Relaxed structures from a DFT study of Tc on Si's site in SiGe (F-43m)

They can include metastable forms and reference structures, such as a clean host or a free molecule. Learned potentials proposed many of the starting structures, and made any amorphous part.

A periodic cell (Ge108Si107Tc, charge +1, net moment 2 μB), relaxed in HSE06:
216
Lattice="-0.0001 0 -16.6403 16.6402 0 0.0001 0 -16.6402 0" pbc="T T T"
Ge 16.6 -16.6 -16.6
Ge 13.86 -13.86 -16.634
Ge 5.553 -5.553 -16.634
Ge 2.813 -2.813 -16.601
Si 12.477 -15.254 -15.254
Si 9.707 -12.479 -15.253
Si 15.254 -12.477 -15.254
Si 1.387 -9.707 -15.252
Si 6.934 -9.706 -15.253
Si 12.479 -9.707 -15.253
Si 4.159 -6.937 -15.254
Si 9.706 -6.935 -15.253
Si 6.936 -4.159 -15.254
Si 9.707 -1.387 -15.252
Si 1.406 -15.239 -15.24
Si 6.939 -15.249 -15.249
Si 4.164 -12.475 -15.249
Si 15.249 -6.939 -15.249
Si 1.367 -4.174 -15.24
Si 12.475 -4.164 -15.249
Si 4.174 -1.367 -15.24
Si 15.239 -1.406 -15.239
Ge 13.86 -16.634 -13.86
Ge 5.548 -13.866 -13.866
Ge 11.093 -13.865 -13.865
Ge 16.634 -13.86 -13.86
Ge 2.774 -11.091 -13.866
Ge 8.32 -11.093 -13.866
Ge 13.865 -11.093 -13.865
Ge -0.001 -8.322 -13.866
Ge 5.548 -8.321 -13.865
Ge 11.093 -8.321 -13.866
Ge 2.779 -5.554 -13.86
Ge 8.32 -5.548 -13.865
Ge 13.866 -5.548 -13.866
Ge -0.001 -2.774 -13.854
Ge 5.553 -2.78 -13.86
Ge 11.091 -2.774 -13.866
Ge 2.774 0.001 -13.854
Ge 8.322 0.001 -13.866
Si 9.707 -15.253 -12.479
Si 15.254 -15.254 -12.477
Si 4.164 -15.249 -12.475
Si 1.391 -12.477 -12.477
Si 6.934 -12.479 -12.479
Si 12.479 -12.48 -12.48
Si 4.161 -9.706 -12.479
Si 9.707 -9.707 -12.48
Si 15.253 -9.707 -12.479
Si 1.382 -6.936 -12.477
Si 6.934 -6.934 -12.48
Si 12.479 -6.934 -12.479
Si 4.159 -4.159 -12.477
Si 9.706 -4.161 -12.479
Si 15.249 -4.164 -12.475
Si 1.386 -1.387 -12.473
Si 6.936 -1.382 -12.477
Si 12.477 -1.391 -12.477
Ge 2.774 -13.865 -11.091
Ge 8.32 -13.866 -11.093
Ge 13.865 -13.865 -11.093
Ge -0.002 -11.093 -11.093
Ge 5.548 -11.093 -11.093
Ge 11.093 -11.093 -11.093
Ge 2.775 -8.321 -11.093
Ge 8.32 -8.32 -11.093
Ge 13.866 -8.321 -11.093
Ge -0.001 -5.548 -11.091
Ge 5.548 -5.548 -11.093
Ge 11.093 -5.548 -11.093
Ge 2.774 -2.774 -11.09
Ge 8.32 -2.775 -11.093
Ge 13.865 -2.774 -11.091
Ge -0.001 0.001 -11.09
Ge 5.548 0.001 -11.091
Ge 11.093 0.002 -11.093
Si 1.387 -15.252 -9.707
Si 6.935 -15.253 -9.706
Si 12.479 -15.253 -9.707
Si 4.161 -12.479 -9.707
Si 9.707 -12.48 -9.707
Si 15.253 -12.479 -9.707
Si 1.387 -9.707 -9.707
Si 6.934 -9.707 -9.707
Si 12.479 -9.707 -9.707
Si 4.161 -6.935 -9.707
Si 9.707 -6.934 -9.707
Si 15.253 -6.935 -9.706
Si 1.387 -4.162 -9.707
Si 6.934 -4.161 -9.707
Si 12.479 -4.161 -9.707
Si 4.161 -1.387 -9.707
Si 9.707 -1.387 -9.707
Si 15.252 -1.387 -9.707
Ge -0.001 -13.865 -8.322
Ge 5.548 -13.865 -8.321
Ge 11.093 -13.866 -8.321
Ge 2.775 -11.093 -8.321
Ge 8.32 -11.093 -8.321
Ge 13.866 -11.093 -8.321
Ge -0.002 -8.321 -8.321
Ge 5.548 -8.321 -8.321
Ge 11.093 -8.321 -8.321
Ge 2.774 -5.548 -8.323
Ge 8.32 -5.548 -8.321
Ge 13.865 -5.548 -8.321
Ge -0.001 -2.774 -8.324
Ge 5.548 -2.774 -8.322
Ge 11.093 -2.775 -8.321
Ge 2.774 0.001 -8.324
Ge 8.321 0.002 -8.321
Ge 13.865 0.001 -8.322
Si 4.159 -15.254 -6.937
Si 9.706 -15.253 -6.935
Si 15.249 -15.249 -6.939
Si 1.382 -12.477 -6.937
Si 6.934 -12.48 -6.934
Si 12.479 -12.479 -6.935
Si 4.161 -9.707 -6.935
Si 9.707 -9.707 -6.934
Si 15.253 -9.706 -6.935
Si 1.391 -6.937 -6.937
Si 6.934 -6.934 -6.935
Si 12.479 -6.934 -6.934
Si 4.164 -4.164 -6.939
Si 9.707 -4.161 -6.935
Si 15.254 -4.159 -6.937
Si 1.387 -1.387 -6.941
Si 6.936 -1.391 -6.937
Si 12.477 -1.382 -6.937
Ge 5.554 -16.634 -5.554
Ge 2.78 -13.86 -5.554
Ge 16.634 -5.554 -5.554
Ge 2.774 -2.774 -5.56
Ge 13.86 -2.78 -5.554
Ge -0.001 0.001 -5.559
Ge 8.321 -13.865 -5.548
Ge 13.865 -13.865 -5.548
Ge -0.001 -11.091 -5.548
Ge 5.548 -11.093 -5.548
Ge 11.093 -11.093 -5.548
Ge 2.774 -8.322 -5.548
Ge 8.32 -8.321 -5.548
Ge 13.865 -8.321 -5.548
Ge 5.548 -5.548 -5.548
Ge 11.093 -5.548 -5.548
Ge 8.322 -2.774 -5.548
Ge 11.091 0.001 -5.548
Si 6.937 -15.254 -4.16
Si 1.367 -15.24 -4.174
Si 12.475 -15.249 -4.164
Si 4.159 -12.477 -4.16
Si 9.706 -12.479 -4.161
Si 15.249 -12.475 -4.164
Si 1.387 -9.707 -4.162
Si 6.935 -9.707 -4.161
Si 12.479 -9.706 -4.161
Si 4.164 -6.939 -4.165
Si 9.707 -6.935 -4.161
Si 15.254 -6.937 -4.159
Si 1.406 -4.174 -4.174
Si 6.939 -4.164 -4.165
Si 12.477 -4.159 -4.16
Si 4.174 -1.406 -4.174
Si 9.707 -1.387 -4.162
Si 15.24 -1.367 -4.174
Ge 2.814 -16.6 -2.813
Ge -0.001 -13.854 -2.774
Ge 5.554 -13.86 -2.78
Ge 11.091 -13.865 -2.774
Ge 2.774 -11.09 -2.774
Ge 8.321 -11.093 -2.775
Ge 13.865 -11.091 -2.774
Ge -0.001 -8.323 -2.774
Ge 5.548 -8.322 -2.774
Ge 11.093 -8.321 -2.775
Ge 2.774 -5.559 -2.775
Ge 13.86 -5.554 -2.78
Ge 8.322 -5.548 -2.774
Ge 5.559 -2.774 -2.775
Ge 11.09 -2.774 -2.774
Ge 16.6 -2.814 -2.813
Ge 8.323 0.001 -2.774
Ge 13.854 0.001 -2.774
Si 9.707 -15.252 -1.387
Si 4.174 -15.239 -1.367
Si 15.24 -15.24 -1.406
Si 1.387 -12.473 -1.387
Si 6.936 -12.477 -1.382
Si 12.477 -12.477 -1.391
Si 4.161 -9.707 -1.387
Si 9.707 -9.707 -1.387
Si 15.252 -9.707 -1.387
Si 1.386 -6.94 -1.387
Si 6.936 -6.936 -1.391
Si 12.477 -6.936 -1.382
Si 4.174 -4.174 -1.407
Si 9.707 -4.162 -1.387
Si 15.239 -4.174 -1.367
Tc 1.386 -1.386 -1.387
Si 6.94 -1.387 -1.387
Si 12.473 -1.387 -1.387
Ge 2.774 -13.854 0.001
Ge 8.322 -13.865 0
Ge -0.001 -11.09 0.001
Ge 5.548 -11.091 0.001
Ge 11.093 -11.093 0.002
Ge 2.774 -8.323 0.001
Ge 8.321 -8.321 0.001
Ge 13.865 -8.322 0
Ge -0.001 -5.559 0.001
Ge 11.091 -5.548 0.001
Ge 8.323 -2.774 0.001
Ge 13.854 -2.774 0.001
Ge 5.559 0.001 0.001
Ge 11.09 0.001 0.001

A periodic cell (Ge108Si107Tc, net moment 1 μB), relaxed in HSE06:
216
Lattice="-0.0001 0 -16.6403 16.6402 0 0.0001 0 -16.6402 0" pbc="T T T"
Ge 16.623 -16.633 -16.624
Ge 2.791 -2.781 -16.623
Si 6.935 -15.252 -15.254
Si 12.481 -15.254 -15.255
Si 4.16 -12.479 -15.253
Si 9.708 -12.48 -15.253
Si 15.253 -12.477 -15.253
Si 1.387 -9.707 -15.253
Si 6.934 -9.708 -15.253
Si 12.479 -9.706 -15.253
Si 4.16 -6.937 -15.253
Si 9.706 -6.933 -15.253
Si 15.253 -6.934 -15.253
Si 6.932 -4.16 -15.256
Si 12.479 -4.161 -15.254
Si 9.707 -1.387 -15.253
Si 1.387 -15.243 -15.248
Si 1.386 -4.17 -15.248
Si 4.166 -1.37 -15.248
Si 15.248 -1.403 -15.248
Ge 2.77 -16.635 -13.864
Ge -0.001 -13.857 -13.861
Ge 5.546 -13.867 -13.867
Ge 11.095 -13.868 -13.867
Ge 2.774 -11.093 -13.866
Ge 8.321 -11.094 -13.866
Ge 13.866 -11.092 -13.866
Ge -0.001 -8.321 -13.866
Ge 5.548 -8.321 -13.866
Ge 11.093 -8.319 -13.866
Ge 2.774 -5.556 -13.861
Ge 8.319 -5.546 -13.867
Ge 13.867 -5.546 -13.867
Ge 0.003 -2.779 -13.864
Ge 5.548 -2.773 -13.866
Ge 11.093 -2.774 -13.867
Ge 8.321 0.001 -13.867
Ge 13.866 0 -13.866
Si 4.16 -15.252 -12.479
Si 9.707 -15.254 -12.48
Si 15.255 -15.254 -12.481
Si 1.388 -12.475 -12.476
Si 6.933 -12.481 -12.48
Si 12.48 -12.48 -12.48
Si 4.161 -9.707 -12.479
Si 9.707 -9.707 -12.48
Si 15.253 -9.706 -12.479
Si 1.385 -6.938 -12.476
Si 6.933 -6.933 -12.48
Si 12.48 -6.933 -12.48
Si 4.158 -4.16 -12.481
Si 9.706 -4.16 -12.48
Si 15.254 -4.161 -12.479
Si 1.387 -1.387 -12.481
Si 6.934 -1.385 -12.479
Si 12.479 -1.389 -12.479
Ge 2.774 -13.866 -11.092
Ge 8.32 -13.867 -11.093
Ge 13.867 -13.868 -11.095
Ge -0.001 -11.091 -11.092
Ge 5.547 -11.094 -11.093
Ge 11.093 -11.094 -11.093
Ge 2.774 -8.322 -11.092
Ge 8.32 -8.32 -11.093
Ge 13.866 -8.319 -11.093
Ge 0 -5.548 -11.092
Ge 5.547 -5.546 -11.095
Ge 11.093 -5.546 -11.093
Ge 2.773 -2.773 -11.094
Ge 8.32 -2.774 -11.093
Ge 13.867 -2.774 -11.093
Ge 0 0 -11.094
Ge 5.546 0.001 -11.093
Ge 11.093 0 -11.093
Si 1.387 -15.253 -9.707
Si 6.933 -15.254 -9.707
Si 12.48 -15.254 -9.707
Si 4.16 -12.48 -9.706
Si 9.707 -12.48 -9.707
Si 15.253 -12.48 -9.708
Si 1.387 -9.707 -9.707
Si 6.934 -9.707 -9.707
Si 12.48 -9.707 -9.707
Si 4.16 -6.933 -9.708
Si 9.707 -6.933 -9.707
Si 15.253 -6.933 -9.706
Si 1.387 -4.16 -9.707
Si 6.934 -4.16 -9.707
Si 12.48 -4.16 -9.707
Si 4.16 -1.387 -9.707
Si 9.707 -1.387 -9.707
Si 15.253 -1.387 -9.707
Ge 0 -13.866 -8.321
Ge 5.547 -13.868 -8.319
Ge 11.093 -13.867 -8.32
Ge 2.774 -11.091 -8.322
Ge 8.32 -11.094 -8.32
Ge 13.866 -11.094 -8.321
Ge -0.001 -8.322 -8.322
Ge 5.547 -8.319 -8.321
Ge 11.093 -8.32 -8.32
Ge 2.774 -5.548 -8.321
Ge 8.32 -5.546 -8.32
Ge 13.867 -5.546 -8.319
Ge 0 -2.773 -8.32
Ge 5.547 -2.774 -8.321
Ge 11.093 -2.774 -8.32
Ge 2.773 0 -8.32
Ge 8.32 0 -8.32
Ge 13.867 0.001 -8.321
Si 4.158 -15.254 -6.932
Si 9.707 -15.254 -6.933
Si 15.254 -15.252 -6.935
Si 1.385 -12.475 -6.938
Si 6.933 -12.48 -6.933
Si 12.48 -12.481 -6.933
Si 4.161 -9.706 -6.934
Si 9.707 -9.707 -6.934
Si 15.253 -9.707 -6.934
Si 1.389 -6.938 -6.938
Si 6.933 -6.933 -6.933
Si 12.48 -6.933 -6.933
Si 4.16 -4.161 -6.935
Si 9.707 -4.16 -6.933
Si 15.256 -4.16 -6.932
Si 1.387 -1.387 -6.933
Si 6.934 -1.389 -6.934
Si 12.479 -1.385 -6.934
Ge 2.774 -13.857 -5.553
Ge -0.001 -5.556 -5.553
Ge 0.003 -16.635 -5.549
Ge 8.319 -13.868 -5.547
Ge 13.867 -13.867 -5.546
Ge -0.001 -11.093 -5.547
Ge 5.548 -11.092 -5.548
Ge 11.093 -11.094 -5.547
Ge 2.774 -8.321 -5.547
Ge 8.321 -8.319 -5.547
Ge 13.866 -8.321 -5.548
Ge 5.546 -5.546 -5.546
Ge 11.095 -5.546 -5.547
Ge 2.77 -2.779 -5.549
Ge 8.321 -2.774 -5.547
Ge 13.866 -2.774 -5.548
Ge 5.548 0 -5.548
Ge 11.093 0.001 -5.546
Si 6.932 -15.254 -4.158
Si 12.479 -15.252 -4.16
Si 1.386 -15.243 -4.166
Si 4.161 -12.477 -4.161
Si 9.706 -12.48 -4.16
Si 15.253 -12.479 -4.16
Si 1.387 -9.707 -4.161
Si 6.934 -9.706 -4.161
Si 12.479 -9.708 -4.161
Si 4.16 -6.934 -4.16
Si 9.708 -6.933 -4.16
Si 15.253 -6.937 -4.161
Si 1.387 -4.17 -4.166
Si 6.935 -4.161 -4.16
Si 12.481 -4.16 -4.158
Si 4.166 -1.403 -4.166
Si 9.707 -1.387 -4.16
Si 15.248 -1.371 -4.166
Ge 2.79 -16.633 -2.79
Ge 13.864 -16.635 -2.77
Ge 0 -13.864 -2.774
Ge 5.553 -13.857 -2.774
Ge 11.092 -13.866 -2.773
Ge 2.773 -11.092 -2.773
Ge 8.322 -11.091 -2.774
Ge 13.866 -11.093 -2.774
Ge 0 -8.321 -2.773
Ge 5.547 -8.321 -2.774
Ge 11.092 -8.322 -2.774
Ge 13.861 -5.556 -2.774
Ge 2.774 -5.55 -2.774
Ge 8.321 -5.548 -2.773
Ge 5.549 -2.779 -2.77
Ge 11.094 -2.773 -2.773
Ge 16.623 -2.78 -2.79
Ge 8.32 0 -2.773
Si 9.707 -15.253 -1.387
Si 4.166 -15.243 -1.386
Si 15.248 -15.243 -1.387
Si 1.387 -12.479 -1.387
Si 6.938 -12.475 -1.385
Si 12.476 -12.475 -1.388
Si 4.161 -9.707 -1.387
Si 9.707 -9.707 -1.387
Si 15.253 -9.707 -1.387
Si 1.387 -6.935 -1.387
Si 6.938 -6.938 -1.388
Si 12.476 -6.938 -1.385
Si 4.166 -4.17 -1.388
Si 9.707 -4.16 -1.387
Si 15.248 -4.17 -1.386
Tc 1.387 -1.387 -1.386
Si 6.933 -1.387 -1.387
Si 12.481 -1.387 -1.387
Ge 5.549 -16.635 -0.003
Ge 2.774 -13.864 0.001
Ge 8.321 -13.866 0
Ge 13.861 -13.857 0.001
Ge 0 -11.092 0
Ge 5.547 -11.093 0.001
Ge 11.092 -11.091 0.001
Ge 2.773 -8.321 0
Ge 8.322 -8.322 0.001
Ge 13.866 -8.321 0.001
Ge 5.552 -5.556 0.001
Ge -0.001 -5.55 0.001
Ge 11.092 -5.548 0
Ge 8.32 -2.773 0
Ge 13.864 -2.779 -0.003
Ge 11.094 0 0

A periodic cell (Ge108Si107Tc, charge -1), relaxed in HSE06:
216
Lattice="-0.0001 0 -16.6403 16.6402 0 0.0001 0 -16.6402 0" pbc="T T T"
Si 1.379 -15.251 -15.252
Si 6.931 -15.257 -15.257
Si 12.483 -15.254 -15.254
Si 4.157 -12.483 -15.257
Si 9.707 -12.481 -15.254
Si 15.254 -12.482 -15.254
Si 1.387 -9.707 -15.254
Si 6.933 -9.707 -15.254
Si 12.481 -9.707 -15.254
Si 4.159 -6.931 -15.254
Si 9.707 -6.933 -15.254
Si 15.257 -6.931 -15.257
Si 1.394 -4.162 -15.252
Si 6.931 -4.159 -15.254
Si 12.483 -4.157 -15.257
Si 4.162 -1.394 -15.252
Si 9.707 -1.387 -15.254
Si 15.251 -1.379 -15.251
Ge 0.005 -13.861 -13.861
Ge 5.545 -13.869 -13.869
Ge 11.094 -13.868 -13.868
Ge 2.774 -11.094 -13.867
Ge 8.319 -11.094 -13.867
Ge 13.868 -11.094 -13.868
Ge -0.001 -8.32 -13.867
Ge 5.546 -8.319 -13.868
Ge 11.094 -8.319 -13.867
Ge 2.769 -5.552 -13.861
Ge 8.319 -5.545 -13.868
Ge 13.869 -5.545 -13.869
Ge -0.001 -2.774 -13.874
Ge 5.552 -2.769 -13.861
Ge 11.094 -2.774 -13.867
Ge 2.774 0.001 -13.873
Ge 8.32 0.001 -13.867
Ge 13.861 -0.005 -13.861
Si 4.157 -15.257 -12.483
Si 9.707 -15.254 -12.481
Si 15.254 -15.254 -12.483
Si 1.386 -12.475 -12.476
Si 6.932 -12.482 -12.482
Si 12.481 -12.481 -12.481
Si 4.16 -9.707 -12.481
Si 9.707 -9.707 -12.481
Si 15.254 -9.707 -12.481
Si 1.387 -6.938 -12.476
Si 6.933 -6.933 -12.481
Si 12.482 -6.932 -12.482
Si 4.16 -4.159 -12.483
Si 9.707 -4.16 -12.481
Si 15.257 -4.157 -12.483
Si 1.387 -1.387 -12.487
Si 6.938 -1.387 -12.476
Si 12.475 -1.386 -12.476
Ge 2.774 -13.867 -11.094
Ge 8.319 -13.867 -11.094
Ge 13.868 -13.868 -11.094
Ge 0 -11.091 -11.091
Ge 5.546 -11.094 -11.094
Ge 11.094 -11.094 -11.094
Ge 2.773 -8.322 -11.091
Ge 8.32 -8.32 -11.094
Ge 13.867 -8.319 -11.094
Ge -0.001 -5.546 -11.094
Ge 5.546 -5.546 -11.095
Ge 11.094 -5.546 -11.094
Ge 2.772 -2.772 -11.096
Ge 8.322 -2.773 -11.091
Ge 13.867 -2.774 -11.094
Ge 0.001 -0.001 -11.096
Ge 5.546 0.001 -11.094
Ge 11.091 0 -11.091
Si 1.387 -15.254 -9.707
Si 6.933 -15.254 -9.707
Si 12.481 -15.254 -9.707
Si 4.16 -12.481 -9.707
Si 9.707 -12.481 -9.707
Si 15.254 -12.481 -9.707
Si 1.387 -9.707 -9.707
Si 6.933 -9.707 -9.707
Si 12.481 -9.707 -9.707
Si 4.16 -6.933 -9.707
Si 9.707 -6.933 -9.707
Si 15.254 -6.933 -9.707
Si 1.387 -4.159 -9.707
Si 6.933 -4.16 -9.707
Si 12.481 -4.16 -9.707
Si 4.159 -1.387 -9.707
Si 9.707 -1.387 -9.707
Si 15.254 -1.387 -9.707
Ge -0.001 -13.867 -8.32
Ge 5.546 -13.868 -8.319
Ge 11.094 -13.867 -8.319
Ge 2.773 -11.091 -8.322
Ge 8.32 -11.094 -8.32
Ge 13.867 -11.094 -8.319
Ge 0 -8.322 -8.322
Ge 5.546 -8.319 -8.32
Ge 11.094 -8.32 -8.32
Ge 2.774 -5.546 -8.32
Ge 8.319 -5.546 -8.319
Ge 13.868 -5.546 -8.319
Ge 0.001 -2.772 -8.318
Ge 5.546 -2.774 -8.32
Ge 11.091 -2.773 -8.322
Ge 2.772 -0.001 -8.318
Ge 8.322 0 -8.322
Ge 13.867 0.001 -8.32
Si 4.16 -15.254 -6.931
Si 9.707 -15.254 -6.933
Si 15.257 -15.257 -6.931
Si 1.387 -12.475 -6.938
Si 6.933 -12.481 -6.933
Si 12.482 -12.482 -6.932
Si 4.16 -9.707 -6.933
Si 9.707 -9.707 -6.933
Si 15.254 -9.707 -6.933
Si 1.386 -6.938 -6.938
Si 6.932 -6.932 -6.932
Si 12.481 -6.933 -6.933
Si 4.157 -4.157 -6.931
Si 9.707 -4.16 -6.933
Si 15.254 -4.16 -6.931
Si 1.387 -1.387 -6.927
Si 6.938 -1.386 -6.938
Si 12.476 -1.387 -6.938
Ge 2.769 -13.861 -5.552
Ge 0.005 -5.552 -5.552
Ge 13.861 -2.769 -5.552
Ge 5.552 -0.005 -5.552
Ge 8.319 -13.868 -5.546
Ge 13.869 -13.869 -5.545
Ge -0.001 -11.094 -5.546
Ge 5.546 -11.094 -5.546
Ge 11.094 -11.094 -5.546
Ge 2.774 -8.32 -5.546
Ge 8.319 -8.319 -5.546
Ge 13.868 -8.319 -5.546
Ge 5.545 -5.545 -5.545
Ge 11.094 -5.545 -5.546
Ge 2.774 -2.774 -5.54
Ge 8.32 -2.774 -5.546
Ge -0.001 0.001 -5.54
Ge 11.094 0.001 -5.546
Si 1.395 -15.251 -4.162
Si 6.931 -15.254 -4.16
Si 12.483 -15.257 -4.157
Si 4.16 -12.482 -4.16
Si 9.707 -12.481 -4.16
Si 15.257 -12.483 -4.157
Si 1.387 -9.707 -4.159
Si 6.933 -9.707 -4.16
Si 12.481 -9.707 -4.16
Si 4.157 -6.931 -4.157
Si 9.707 -6.933 -4.16
Si 15.254 -6.931 -4.16
Si 1.379 -4.162 -4.162
Si 6.931 -4.157 -4.157
Si 12.483 -4.16 -4.16
Si 4.162 -1.379 -4.162
Si 9.707 -1.387 -4.159
Si 15.251 -1.395 -4.162
Ge -0.001 -13.873 -2.774
Ge 5.552 -13.861 -2.769
Ge 11.094 -13.867 -2.774
Ge 2.772 -11.096 -2.772
Ge 8.322 -11.091 -2.773
Ge 13.867 -11.094 -2.774
Ge 0.001 -8.318 -2.772
Ge 5.546 -8.32 -2.774
Ge 11.091 -8.322 -2.773
Ge 13.861 -5.552 -2.769
Ge 2.774 -5.54 -2.774
Ge 8.32 -5.546 -2.774
Ge 0.008 -2.766 -2.766
Ge 5.54 -2.774 -2.774
Ge 11.096 -2.772 -2.772
Ge 2.766 -0.007 -2.766
Ge 8.318 -0.001 -2.772
Ge 13.874 0.001 -2.774
Si 4.162 -15.251 -1.395
Si 9.707 -15.254 -1.387
Si 15.252 -15.251 -1.379
Si 1.387 -12.487 -1.387
Si 6.938 -12.475 -1.387
Si 12.476 -12.475 -1.386
Si 4.159 -9.707 -1.387
Si 9.707 -9.707 -1.387
Si 15.254 -9.707 -1.387
Si 1.387 -6.927 -1.387
Si 6.938 -6.938 -1.386
Si 12.476 -6.938 -1.387
Si 4.162 -4.162 -1.379
Si 9.707 -4.159 -1.387
Si 15.252 -4.162 -1.395
Tc 1.387 -1.386 -1.387
Si 6.927 -1.387 -1.387
Si 12.487 -1.387 -1.387
Ge 2.774 -13.873 0.001
Ge 8.32 -13.867 0.001
Ge 13.861 -13.861 -0.005
Ge 0.001 -11.096 -0.001
Ge 5.546 -11.094 0.001
Ge 11.091 -11.091 0
Ge 2.772 -8.318 -0.001
Ge 8.322 -8.322 0
Ge 13.867 -8.32 0.001
Ge 5.552 -5.552 -0.005
Ge -0.001 -5.54 0.001
Ge 11.094 -5.546 0.001
Ge 2.766 -2.766 -0.007
Ge 8.318 -2.772 -0.001
Ge 13.874 -2.774 0.001
Ge 0.007 -0.007 -0.007
Ge 5.54 0.001 0.001
Ge 11.096 -0.001 -0.001
